Relaxed structures: Im-3m Fe(110) on P3221 SiO2(01-11)

6 cells of Fe(110) on 1 of SiO2(01-11), with [1-1-1] along [2-1-10]; the film is strained by −1.4% and −2.2% in the plane and +2.0% along its normal. The learned potential PET-MAD placed the film on the substrate, for up to three pairs of terminations. DFT then relaxed up to 6 Å on each side of the interface, with the rest of the substrate held and the rest of the film rigid, and the same atoms of each slab alone.

The interface (Fe36O36Si18), relaxed in r2SCAN+rVV10:
90
Lattice="4.874 0 0 2.437 6.8404 0 0 0 44.8" pbc="T T F"
O 3.545 5.478 7.104
O 1.808 3.472 7.903
Si 2.731 4.816 8.218
O 4.761 1.616 8.368
Si 1.31 2.265 8.788
O 2.303 0.99 8.917
O 6.52 5.864 9.007
Si 3.807 0.562 9.073
O 3.58 4.306 9.576
O 1.1 2.708 10.349
O 4.152 0.84 11.019
Si 3.594 4.703 11.107
O 4.586 5.973 11.391
Si 5.047 2.236 11.541
O 2.179 5.136 11.742
O 4.017 3.386 11.97
Si 6.034 6.329 11.961
O 1.107 1.922 12.797
O 5.981 6.646 13.537
Si 1.132 2.183 14.392
O 4.112 5.115 14.54
O 2.092 3.445 14.713
Si 5.047 6.402 14.828
O 4.529 2.519 14.943
O 1.675 0.849 15.115
Si 3.569 3.78 15.263
O 5.981 6.158 16.118
O 3.544 4.042 16.859
Si 6.006 6.419 17.714
O 1.675 2.51 17.862
O 4.529 0.84 18.034
Si 2.61 3.797 18.149
O 4.529 6.755 18.264
O 6.549 5.085 18.436
Si 1.132 1.176 18.585
O 3.544 3.553 19.44
O 1.107 1.437 20.18
Si 3.568 3.826 21.036
O 6.551 6.764 21.197
O 4.525 5.096 21.32
Si 5.058 1.206 21.488
O 2.087 4.163 21.571
O 4.133 2.505 21.761
Si 5.996 5.421 21.895
O 1.131 0.963 22.767
O 5.938 5.663 23.484
Si 1.223 1.315 24.349
O 2.244 2.532 24.593
O 4.157 4.217 24.839
O 4.639 1.652 24.93
Si 5.122 5.506 24.86
O 4.165 6.805 25.116
Si 3.596 2.801 25.507
O 6.163 5.508 26.097
Fe 3.553 4.363 27.643
Fe 5.994 4.351 27.641
Fe 6.665 6.747 27.565
Fe 4.215 6.804 27.629
Fe 5.091 2.127 27.702
Fe 2.665 2.192 27.729
Fe 1.01 0.981 29.699
Fe 3.452 0.977 29.701
Fe 1.829 3.262 29.724
Fe 4.275 3.271 29.729
Fe 2.647 5.547 29.652
Fe 5.081 5.551 29.65
Fe 2.637 2.116 31.739
Fe 5.072 2.112 31.745
Fe 3.437 4.405 31.734
Fe 5.875 4.404 31.73
Fe 4.263 6.673 31.723
Fe 6.7 6.669 31.726
Fe 1.005 0.973 33.775
Fe 3.442 0.973 33.775
Fe 1.817 3.254 33.775
Fe 4.254 3.254 33.775
Fe 2.629 5.534 33.775
Fe 5.066 5.534 33.775
Fe 2.629 2.114 35.834
Fe 5.066 2.114 35.834
Fe 3.442 4.394 35.834
Fe 5.879 4.394 35.834
Fe 4.254 6.674 35.834
Fe 6.691 6.674 35.834
Fe 1.005 0.973 37.893
Fe 3.442 0.973 37.893
Fe 1.817 3.254 37.893
Fe 4.254 3.254 37.893
Fe 2.629 5.534 37.893
Fe 5.066 5.534 37.893

The strained slab of Im-3m Fe(110) alone (Fe36), relaxed in r2SCAN+rVV10:
36
Lattice="4.874 0 0 2.437 6.8404 0 0 0 24" pbc="T T F"
Fe 2.245 1.907 6.879
Fe 4.682 1.907 6.879
Fe 3.057 4.187 6.879
Fe 5.494 4.187 6.879
Fe 3.87 6.467 6.879
Fe 6.307 6.467 6.879
Fe 0.62 0.767 8.917
Fe 3.057 0.767 8.917
Fe 1.433 3.047 8.917
Fe 3.87 3.047 8.917
Fe 2.245 5.327 8.917
Fe 4.682 5.327 8.917
Fe 2.245 1.907 10.97
Fe 4.682 1.907 10.97
Fe 3.057 4.187 10.97
Fe 5.494 4.187 10.97
Fe 3.87 6.467 10.97
Fe 6.307 6.467 10.97
Fe 0.62 0.767 13.03
Fe 3.057 0.767 13.03
Fe 1.433 3.047 13.03
Fe 3.87 3.047 13.03
Fe 2.245 5.327 13.03
Fe 4.682 5.327 13.03
Fe 2.245 1.907 15.088
Fe 4.682 1.907 15.088
Fe 3.057 4.187 15.088
Fe 5.494 4.187 15.088
Fe 3.87 6.467 15.088
Fe 6.307 6.467 15.088
Fe 0.62 0.767 17.147
Fe 3.057 0.767 17.147
Fe 1.433 3.047 17.147
Fe 3.87 3.047 17.147
Fe 2.245 5.327 17.147
Fe 4.682 5.327 17.147
